Relaxed point defects in La3Al (P63/mmc)

Each is one defect in a periodic cell, named by the atoms that it adds and removes. Nearby atoms may have rearranged, and its site needn't be the most stable one. Unless it was free, the lattice is the bulk crystal's, which may come from another functional.

Ni in place of one Al atom (Al11La36Ni), relaxed in r2SCAN:
48
Lattice="0 0 -10.8807 0 -12.5531 0 -10.8713 6.2766 0" pbc="T T T"
La -3.837 -8.541 -9.519
La -8.682 -5.494 -9.519
La -5.523 -4.839 -9.519
La -1.851 -4.773 -9.519
La -7.707 -2.313 -9.519
Ni -10.687 -1.985 -9.518
Al -3.659 -2.047 -9.519
La -9.479 0.76 -9.519
La -2.066 0.949 -9.519
La -5.335 1.104 -9.519
La -10.577 3.913 -9.519
Al -7.227 4.13 -9.519
La -0.001 -10.176 -7.048
La -1.565 -7.467 -7.049
Al -3.598 -10.446 -6.819
La -5.549 -7.421 -6.844
Al -7.262 -4.182 -6.791
Al -0.005 -4.198 -6.791
La -5.313 -1.198 -6.821
La -1.954 -1.095 -6.844
La -7.318 2.274 -6.821
La -8.856 -7.328 -6.719
La -3.527 -4.006 -6.719
La -9.166 -1.107 -6.623
La -1.919 -11.4 -4.079
La -3.583 -8.515 -4.079
Al -7.191 -8.354 -4.078
Al -0.084 -8.418 -4.078
La -1.571 -5.316 -4.078
La -5.671 -5.208 -4.078
La -9.012 -4.98 -4.078
La -7.007 -2.286 -4.078
La -0.099 -2.307 -4.078
Al -3.583 -2.051 -4.078
La -5.231 1.164 -4.078
La -9.106 1.353 -4.078
La -9.166 -1.107 -1.533
La -8.858 -7.33 -1.438
Al -7.262 -4.182 -1.366
Al -0.005 -4.198 -1.366
La -3.529 -4.006 -1.438
Al -3.597 -10.445 -1.338
La -5.55 -7.42 -1.313
La -5.313 -1.198 -1.336
La -1.954 -1.097 -1.313
La -7.317 2.274 -1.337
La 0.001 -10.176 -1.108
La -1.565 -7.466 -1.108
